Relaxed crystal structures

CdGaF5 (C2/c), no spin, relaxed in r2SCAN:
{"group": "C2/c", "cell": {"a": 8.828, "b": 6.366, "c": 7.52, "beta": 115.33}, "sites": [["Cd", "4e", 0, 0.4561, 0.25], ["Ga", "4a", 0, 0, 0], ["F", "4e", 0, 0.0712, 0.25], ["F", "8f", 0.0197, 0.2933, 0.9759], ["F", "8f", 0.2297, 0.0302, 0.6207]]}
